Relaxed structures: I222 Ag2BaSnSe4(001) on R-3m B6O(01-12)

1 cell of Ag2BaSnSe4(001) on 2 of B6O(01-12), with [010] along [2-201]; the film is strained by +5.0% and −1.7% in the plane and −1.5% along its normal. The learned potential PET-MAD placed the film on the substrate, for up to three pairs of terminations. DFT then relaxed up to 6 Å on each side of the interface, with the rest of the substrate held and the rest of the film rigid, and the same atoms of each slab alone.

The interface (12 Ag, 120 B, 6 Ba, 20 O, 24 Se and 6 Sn atoms), relaxed in r2SCAN+rVV10:
188
Lattice="5.1304 5.3727 0 -5.1304 5.3727 0 0 0 56" pbc="T T F"
B 0.871 2.69 7.073
B 0.871 8.063 7.073
B -2.884 3.498 7.34
B 2.247 3.498 7.34
B -2.883 7.252 7.335
B 2.248 7.252 7.335
O -5.011 5.375 7.646
O 0.12 5.375 7.646
B 0.741 1.202 8
B 0.742 4.173 8
B 0.741 6.574 8
B 0.742 9.546 8
B -1.82 2.689 8.435
B -1.82 8.062 8.435
B -0.175 2.688 8.466
B -0.175 8.061 8.466
B -2.814 4.124 8.939
B 2.316 4.124 8.939
B -2.81 6.624 8.935
B 2.32 6.624 8.935
O -2.192 5.373 9.391
O 2.939 5.373 9.391
B 0.782 1.81 9.701
B 0.782 3.564 9.703
B 0.782 7.183 9.701
B 0.782 8.937 9.703
B 2.293 2.687 9.951
B 2.293 8.06 9.951
B -1.467 5.373 10.683
B 3.664 5.373 10.683
B 0.052 0.896 10.913
B 0.05 4.478 10.915
B 0.052 6.269 10.913
B 0.05 9.851 10.915
O -2.131 2.687 11.266
O -2.131 8.059 11.266
B -1.494 3.961 11.706
B 3.636 3.961 11.706
B -1.494 6.784 11.706
B 3.636 6.784 11.706
B -4.153 5.373 12.144
B 0.977 5.373 12.144
B -2.465 5.373 12.176
B 2.665 5.373 12.176
B 0.006 1.412 12.614
B 0.006 3.961 12.614
B 0.006 6.784 12.614
B 0.006 9.334 12.614
O 0.632 2.686 13.063
O 0.632 8.059 13.063
B -1.533 4.483 13.404
B 3.597 4.483 13.404
B -1.533 6.263 13.404
B 3.597 6.263 13.404
B -0.016 5.373 13.654
B 5.115 5.373 13.654
B 1.341 2.686 14.372
B 1.341 8.059 14.372
B -2.272 3.576 14.622
B 2.858 3.576 14.622
B -2.272 7.169 14.622
B 2.858 7.169 14.622
O -4.437 5.373 14.963
O 0.693 5.373 14.963
B -3.811 4.098 15.412
B 1.319 4.098 15.412
B -3.811 6.647 15.412
B 1.319 6.647 15.412
B -1.34 2.686 15.85
B -1.34 8.059 15.85
B 0.348 2.686 15.883
B 0.348 8.059 15.883
B -2.311 4.098 16.32
B 2.819 4.098 16.32
B -2.311 6.647 16.32
B 2.819 6.647 16.32
O -1.685 5.373 16.769
O 3.445 5.373 16.769
B 1.28 1.796 17.11
B 1.28 3.576 17.11
B 1.28 7.169 17.11
B 1.28 8.949 17.11
B -2.333 2.686 17.36
B -2.333 8.059 17.36
B -0.976 5.373 18.078
B 4.154 5.373 18.078
B 0.541 0.89 18.328
B 0.541 4.483 18.328
B 0.541 6.263 18.328
B 0.541 9.855 18.328
O -1.624 2.686 18.669
O -1.624 8.059 18.669
B -0.998 1.412 19.118
B -0.998 3.961 19.118
B -0.998 6.784 19.118
B -0.998 9.334 19.118
B -3.657 5.373 19.556
B -1.969 5.373 19.589
B 1.473 5.373 19.556
B 3.161 5.373 19.589
B 0.502 1.412 20.026
B 0.502 3.961 20.026
B 0.502 6.784 20.026
B 0.502 9.334 20.026
O 1.124 2.69 20.484
O 1.126 8.054 20.474
B -1.036 4.48 20.811
B 4.092 4.487 20.82
B -1.036 6.268 20.814
B 4.092 6.258 20.818
B -4.652 5.375 21.054
B 0.481 5.372 21.078
B 1.836 2.7 21.792
B 1.836 8.046 21.778
B -1.77 3.537 22
B -1.771 7.207 22.01
B 3.359 7.158 22.044
B 3.357 3.594 22.054
O -3.923 5.379 22.341
O 1.191 5.371 22.398
B -3.303 4.103 22.762
B 1.818 4.095 22.849
B -3.301 6.65 22.787
B 1.816 6.648 22.841
B -0.847 2.68 23.276
B 0.838 2.663 23.328
B -0.848 8.075 23.277
B 0.831 8.084 23.31
B -1.757 4.146 23.65
B -1.756 6.602 23.668
B 3.356 4.142 23.793
B 3.35 6.631 23.782
O -1.157 5.377 23.979
O 3.89 5.388 24.241
B -3.293 3.659 24.432
B 1.809 3.562 24.539
B -3.289 7.077 24.479
B 1.851 7.25 24.494
B -1.823 2.783 24.806
B -1.817 8.004 24.786
Se -3.667 5.298 25.713
Se 1.231 5.119 25.823
Ag -1.231 4.459 26.441
Sn -1.233 7.267 26.884
Ba 3.95 6.408 27.041
Se 0.807 7.643 28.36
Se 1.857 2.146 28.463
Ag 1.241 4.87 28.82
Se -1.299 4.129 29.435
Ag -3.837 4.936 29.517
Se 3.79 5.201 29.984
Sn -1.23 2.129 31.046
Ba -1.23 7.501 31.061
Se 0.846 2.043 32.51
Ag -3.796 4.812 32.54
Se 1.825 7.582 32.51
Se 3.874 4.262 33.749
Ag 1.336 4.817 33.674
Se -1.203 5.366 33.751
Ba -1.23 2.128 35.173
Sn -1.23 7.502 35.158
Se 1.825 2.209 36.622
Se 0.846 7.416 36.622
Ag 1.334 4.812 36.653
Ag -3.794 4.817 37.787
Se -1.256 4.262 37.861
Se 3.928 5.366 37.863
Sn -1.23 2.129 39.271
Ba -1.23 7.501 39.286
Se 0.846 2.043 40.735
Se 1.825 7.582 40.735
Ag -3.796 4.812 40.766
Ag 1.336 4.817 41.9
Se 3.874 4.262 41.974
Se -1.203 5.366 41.976
Ba -1.23 2.128 43.399
Sn -1.23 7.502 43.383
Se 1.816 2.156 44.826
Se 0.855 7.468 44.826
Ag 1.329 4.811 44.987
Ag -3.794 4.814 45.781
Se -1.197 4.253 46.129
Se 3.87 5.378 46.123
Ba -1.23 7.501 47.369
Sn -1.229 2.126 47.612
Ag -3.789 4.811 48.716
Se 0.933 1.907 48.947
Se 1.742 7.716 48.945

The strained slab of I222 Ag2BaSnSe4(001) alone (12 Ag, 6 Ba, 24 Se and 6 Sn atoms), relaxed in r2SCAN+rVV10:
48
Lattice="5.1304 5.3727 0 -5.1304 5.3727 0 0 0 38.4" pbc="T T F"
Se 3.782 4.361 7.513
Se -1.111 5.3 7.504
Ag 1.334 4.829 7.676
Sn -1.23 7.514 8.778
Ba -1.234 2.142 9.031
Se 1.84 2.14 10.316
Se 0.829 7.517 10.32
Ag 1.337 4.828 10.591
Ag -3.793 4.84 11.411
Se -1.224 4.283 11.602
Se 3.895 5.378 11.607
Sn -1.23 2.146 12.995
Ba -1.231 7.518 13.01
Se 0.845 2.06 14.459
Ag -3.796 4.829 14.49
Se 1.825 7.598 14.459
Ag 1.336 4.834 15.624
Se 3.874 4.279 15.698
Se -1.203 5.383 15.7
Ba -1.231 2.145 17.123
Sn -1.23 7.519 17.107
Se 1.825 2.226 18.572
Ag 1.334 4.829 18.602
Se 0.845 7.433 18.572
Ag -3.794 4.834 19.736
Se -1.257 4.279 19.811
Se 3.927 5.383 19.812
Sn -1.23 2.146 21.22
Ba -1.231 7.518 21.235
Se 0.845 2.06 22.684
Ag -3.796 4.829 22.715
Se 1.825 7.598 22.684
Ag 1.336 4.834 23.849
Se 3.874 4.279 23.923
Se -1.203 5.383 23.925
Ba -1.231 2.145 25.348
Sn -1.23 7.519 25.332
Se 1.816 2.173 26.776
Se 0.854 7.484 26.776
Ag 1.329 4.827 26.936
Ag -3.794 4.831 27.73
Se -1.198 4.269 28.078
Se 3.87 5.394 28.072
Ba -1.23 7.518 29.318
Sn -1.229 2.143 29.561
Ag -3.789 4.828 30.665
Se 0.933 1.924 30.896
Se 1.741 7.733 30.894
